Relaxed structures from a DFT study of the aqueous oxidation of the Si-Si bond of Si(SiH3)2(OH)-SiH3 (a cluster model of silicon) by HO2⁻; 6 further explicit waters, multistep oxidation

They can include metastable forms and fragments. Learned potentials proposed many of the starting structures.

The reactants' complex (23 H, 9 O and 4 Si atoms, charge -1, singlet), relaxed in B3LYP-D4 in a continuum of water:
36
pbc="F F F"
O 0.368 0.825 -0.372
Si -0.678 2.047 -0.602
Si -1.33 2.267 -2.859
Si -2.662 1.75 0.644
Si 0.236 4.123 0.045
O -1.294 -1.671 -1.456
O 0.107 -1.371 -1.628
O 2.963 -1.419 1.379
O 2.978 0.992 -0.04
O 0.376 -0.449 1.968
O 1.81 -3.206 -0.415
O -1.349 -2.31 1.183
O 0.037 -4.666 1.197
H -1.354 -1.94 -0.499
H -2.041 1.057 -3.357
H -2.247 3.429 -3.035
H -0.154 2.486 -3.749
H -3.361 0.489 0.269
H -2.391 1.685 2.108
H -3.613 2.875 0.415
H -0.756 5.221 -0.129
H 0.653 4.116 1.476
H 1.439 4.473 -0.763
H 0.214 -0.465 -1.145
H 2.613 -2.081 0.734
H 3.077 -0.596 0.849
H 3.396 0.983 -0.913
H 1.99 0.98 -0.221
H 1.272 -0.854 1.938
H 0.349 0.085 1.123
H 1.242 -3.779 0.148
H 1.179 -2.589 -0.854
H -0.728 -1.615 1.555
H -2.2 -2.176 1.625
H -0.534 -3.865 1.294
H 0.392 -4.831 2.083

The products' complex (23 H, 9 O and 4 Si atoms, charge -1, singlet), relaxed in B3LYP-D4 in a continuum of water:
36
pbc="F F F"
O -1.199 0.348 0.498
Si -1.092 -0.12 -1.03
Si -2.888 -1.529 -1.629
Si -0.96 1.747 -2.48
Si 1.468 -1.231 -2.44
O 0.291 -1.047 -1.295
O 2.623 1.561 -0.171
O 1.065 -2.554 1.009
O -0.563 -1.082 2.68
O 3.133 -0.69 1.401
O -3.591 0.873 1.577
O 1.596 0.655 3.342
O 0.43 2.2 1.323
H -0.255 1.528 0.997
H -3.003 -2.679 -0.688
H -2.712 -2.088 -3
H -4.188 -0.802 -1.612
H -0.821 1.348 -3.91
H -2.203 2.561 -2.367
H 0.19 2.635 -2.15
H 0.942 -1.987 -3.602
H 1.933 0.102 -2.899
H 2.588 -1.975 -1.822
H 2.391 1.578 -1.111
H 0.477 -2.146 1.691
H 0.742 -2.156 0.177
H -0.851 -0.575 1.871
H 0.145 -0.516 3.059
H 2.969 0.015 0.735
H 2.456 -1.382 1.22
H -3.64 0.295 2.352
H 1.812 1.875 0.302
H 2.22 0.173 2.751
H 1.197 1.328 2.746
H -2.702 0.673 1.172
H 0.001 3.067 1.302

An intermediate (23 H, 9 O and 4 Si atoms, charge -1, singlet), relaxed in B3LYP-D4 in a continuum of water:
36
pbc="F F F"
O 1.745 0.454 1.627
Si 0.479 -0.703 1.497
Si 0.246 -0.539 3.939
Si -1.844 -0.314 1.2
Si 1.041 -2.985 1.526
O 1.942 -0.554 -0.9
O 0.566 -0.514 -0.378
O -2.271 1.859 -2.613
O -0.138 2.117 -0.93
O -0.715 -2.122 -2.126
O 1.549 1.112 -3.01
O 0.626 3.004 1.619
O -0.751 -0.056 -3.991
H 2.238 0.519 0.787
H 1.484 -0.935 4.688
H -0.839 -1.377 4.545
H -0.046 0.852 4.419
H -2.577 -1.316 2.028
H -2.202 1.025 1.754
H -2.43 -0.372 -0.17
H 0.019 -3.735 2.313
H 1.139 -3.649 0.194
H 2.346 -3.219 2.214
H 1.86 0.024 -1.709
H -1.561 2.063 -1.955
H -2.389 2.676 -3.12
H 0.037 2.582 -0.081
H 0.068 1.173 -0.732
H -0.093 -2.831 -2.349
H -0.252 -1.584 -1.432
H 0.773 0.682 -3.451
H 1.131 1.778 -2.429
H -0.107 3.001 2.254
H 1.06 2.126 1.736
H -1.358 0.597 -3.571
H -0.777 -0.838 -3.391
